Relaxed structures: Pm-3m NiAl(110) on R3m BaTiO3(11-20)

6 cells of NiAl(110) on 3 of BaTiO3(11-20), with [1-1-2] along [0001]; the film is strained by −0.8% and −1.1% in the plane and +0.6% along its normal. The learned potential PET-MAD placed the film on the substrate, for up to three pairs of terminations. DFT then relaxed up to 6 Å on each side of the interface, with the rest of the substrate held and the rest of the film rigid, and the same atoms of each slab alone.

The interface (36 Al, 21 Ba, 36 Ni, 63 O and 21 Ti atoms), relaxed in r2SCAN+rVV10:
177
Lattice="4.0169 5.6645 0 -7.9878 5.6645 0 0 0 44.8" pbc="T T F"
O -2.026 4.232 6.596
O 1.975 4.232 6.596
O -2.011 9.896 6.596
Ba -4.006 5.642 7.629
Ba -0.004 5.642 7.629
Ba 3.998 5.642 7.629
O -0.041 2.667 7.772
O -4.027 8.331 7.772
O -0.026 8.331 7.772
Ti -1.997 3.031 7.852
Ti 2.004 3.031 7.852
Ti -1.982 8.695 7.852
O -6.03 6.909 9.112
O -2.029 6.909 9.112
O 1.973 6.909 9.112
O -2.031 4.158 9.263
O 1.97 4.158 9.263
O -2.016 9.822 9.263
Ba 0.005 2.823 10.627
O -4.062 5.613 10.574
O -0.061 5.613 10.574
O 3.941 5.613 10.574
Ti -5.93 5.744 10.57
Ti -1.928 5.744 10.57
Ti 2.073 5.744 10.57
Ba -3.982 8.488 10.627
Ba 0.02 8.488 10.627
O -2.033 4.17 12.027
O 1.969 4.17 12.027
O -6.026 7.002 11.991
O -2.025 7.002 11.991
O 1.977 7.002 11.991
O -2.017 9.834 12.027
O -0.06 2.771 13.422
Ti -1.955 2.886 13.422
Ti 2.047 2.886 13.422
Ba -3.989 5.661 13.422
Ba 0.013 5.661 13.422
Ba 4.014 5.661 13.422
O -4.047 8.436 13.422
O -0.045 8.436 13.422
Ti -1.939 8.551 13.422
O -2.033 4.17 14.818
O 1.969 4.17 14.818
O -2.017 9.834 14.818
O -6.026 7.002 14.853
O -2.025 7.002 14.853
O 1.977 7.002 14.853
Ba 0.005 2.829 16.249
O -4.054 5.604 16.249
O -0.053 5.604 16.249
O 3.949 5.604 16.249
Ti -5.949 5.718 16.249
Ti -1.947 5.719 16.249
Ti 2.054 5.719 16.249
Ba -3.981 8.493 16.249
Ba 0.02 8.493 16.249
O -6.026 7.002 17.645
O -2.025 7.002 17.645
O 1.977 7.002 17.645
O -2.033 4.17 17.68
O 1.969 4.17 17.68
O -2.017 9.834 17.68
O -0.06 2.771 19.076
Ti -1.955 2.886 19.076
Ti 2.047 2.886 19.076
Ba -3.989 5.661 19.076
Ba 0.013 5.661 19.076
Ba 4.014 5.661 19.076
O -4.047 8.436 19.076
O -0.045 8.436 19.076
Ti -1.939 8.551 19.076
O -2.02 4.208 20.475
O 1.985 4.168 20.521
O -6.025 6.998 20.504
O -2.002 9.861 20.496
O -2.028 7.038 20.555
O 1.988 7.008 20.572
Ti -5.964 5.656 21.806
Ba -0.001 2.814 21.871
O -4.056 5.617 21.914
O -0.057 5.627 21.949
Ti -1.977 5.691 21.884
Ba -3.997 8.471 21.885
Ba 0.036 8.455 21.864
O -4.012 11.259 21.946
Ti 2.046 5.675 21.952
O -2.048 4.154 23.243
O -6.024 7.03 23.278
O -2 9.862 23.338
O -2.058 6.929 23.443
O 2.008 6.954 23.424
O 1.95 4.23 23.452
Ti -1.957 2.938 24.589
Ti -5.954 8.301 24.589
O -0.038 8.333 24.609
Ti -1.916 8.547 24.586
O -0.091 2.795 24.656
O -4.049 8.434 24.704
Ba -0.01 5.619 24.76
Ba -3.953 11.234 24.806
Ba -4.05 5.633 24.872
O -2.115 4.195 25.946
O -6.133 7.102 25.996
O -1.877 9.558 26.153
Al -2.364 4.401 27.718
Al -6.385 7.244 27.764
Al -1.125 9.148 27.764
Al 2.846 6.333 28.025
Al -3.764 8.177 27.995
Ni 2.243 3.961 28.143
Al 0.271 5.375 28.113
Ni 0.854 7.723 28.14
Ni -0.368 2.998 28.167
Ni -4.286 5.844 28.222
Ni -1.754 6.771 28.162
Ni -3.201 10.554 28.178
Ni 0.254 1.125 30.047
Al -1.77 2.529 30.038
Ni -3.749 3.953 29.972
Al -5.761 5.364 30.014
Ni -5.113 7.714 30.048
Ni -2.396 8.695 30.009
Al 0.91 3.486 30.079
Ni -1.139 4.872 30.056
Ni 1.588 5.845 30.149
Al -3.067 6.335 30.12
Al -0.426 7.255 30.081
Al -4.429 10.083 30.095
Ni -0.448 3.018 32.07
Ni 2.234 3.957 32.1
Al -2.448 4.425 32.087
Al 0.225 5.366 32.104
Ni -4.441 5.849 32.068
Al 2.933 6.317 32.109
Ni -1.754 6.795 32.109
Al -6.427 7.261 32.092
Ni 0.924 7.72 32.073
Al -3.75 8.208 32.083
Al -1.069 9.15 32.067
Ni -3.056 10.555 32.067
Ni 0.229 1.127 34.136
Al -1.769 2.543 34.128
Al 0.901 3.487 34.128
Ni -3.765 3.959 34.136
Ni -1.095 4.904 34.136
Al -5.763 5.375 34.128
Ni 1.575 5.848 34.136
Al -3.093 6.319 34.128
Al -0.422 7.263 34.128
Ni -5.089 7.736 34.136
Ni -2.419 8.68 34.136
Al -4.416 10.096 34.128
Ni -0.434 3.015 36.115
Ni 2.237 3.959 36.115
Ni -4.428 5.847 36.115
Ni -1.757 6.791 36.115
Ni 0.913 7.735 36.115
Ni -3.081 10.568 36.115
Al -2.431 4.431 36.169
Al 0.239 5.375 36.169
Al 2.91 6.319 36.169
Al -6.425 7.264 36.169
Al -3.755 8.208 36.169
Al -1.084 9.152 36.169
Ni 0.229 1.129 38.102
Ni -3.765 3.961 38.102
Ni -1.095 4.905 38.102
Ni 1.575 5.849 38.102
Ni -5.089 7.738 38.102
Ni -2.419 8.682 38.102
Al -1.768 2.546 38.25
Al 0.902 3.49 38.25
Al -5.762 5.378 38.25
Al -3.092 6.322 38.25
Al -0.421 7.266 38.25
Al -4.415 10.099 38.25

The strained slab of Pm-3m NiAl(110) alone (36 Al and 36 Ni atoms), relaxed in r2SCAN+rVV10:
72
Lattice="4.0169 5.6645 0 -7.9878 5.6645 0 0 0 24" pbc="T T F"
Al -2.431 4.429 6.819
Al 0.239 5.373 6.819
Al 2.909 6.317 6.819
Al -6.425 7.261 6.819
Al -3.755 8.206 6.819
Al -1.085 9.15 6.819
Ni -0.434 3.013 7.012
Ni 2.236 3.957 7.012
Ni -4.428 5.845 7.012
Ni -1.758 6.789 7.012
Ni 0.912 7.733 7.012
Ni -3.082 10.566 7.012
Al -1.769 2.541 8.93
Al 0.901 3.485 8.93
Al -5.763 5.373 8.93
Al -3.093 6.317 8.93
Al -0.423 7.261 8.93
Al -4.417 10.093 8.93
Ni 0.228 1.125 8.96
Ni -3.766 3.957 8.96
Ni -1.096 4.901 8.96
Ni 1.574 5.845 8.96
Ni -5.09 7.733 8.96
Ni -2.42 8.677 8.96
Ni -0.434 3.013 10.96
Ni 2.236 3.957 10.96
Al -2.431 4.429 10.976
Al 0.239 5.373 10.976
Ni -4.428 5.845 10.96
Al 2.909 6.317 10.976
Ni -1.758 6.789 10.96
Al -6.425 7.261 10.976
Ni 0.912 7.733 10.96
Al -3.755 8.205 10.976
Al -1.085 9.149 10.976
Ni -3.082 10.565 10.96
Ni 0.228 1.125 13.016
Al -1.77 2.541 13.007
Al 0.9 3.485 13.007
Ni -3.766 3.957 13.016
Ni -1.096 4.901 13.016
Al -5.764 5.373 13.007
Ni 1.574 5.845 13.016
Al -3.093 6.317 13.007
Al -0.423 7.261 13.007
Ni -5.09 7.734 13.016
Ni -2.419 8.678 13.016
Al -4.417 10.093 13.007
Ni -0.435 3.013 14.995
Ni 2.236 3.957 14.995
Al -2.432 4.429 15.049
Al 0.239 5.373 15.049
Ni -4.428 5.845 14.995
Al 2.909 6.317 15.049
Ni -1.758 6.789 14.995
Al -6.426 7.261 15.049
Ni 0.912 7.733 14.995
Al -3.755 8.205 15.049
Al -1.085 9.149 15.049
Ni -3.082 10.565 14.995
Ni 0.228 1.127 16.982
Ni -3.766 3.959 16.982
Ni -1.096 4.903 16.982
Ni 1.574 5.847 16.982
Ni -5.09 7.735 16.982
Ni -2.419 8.679 16.982
Al -1.769 2.544 17.13
Al 0.901 3.488 17.13
Al -5.763 5.376 17.13
Al -3.092 6.32 17.13
Al -0.422 7.264 17.13
Al -4.416 10.096 17.13
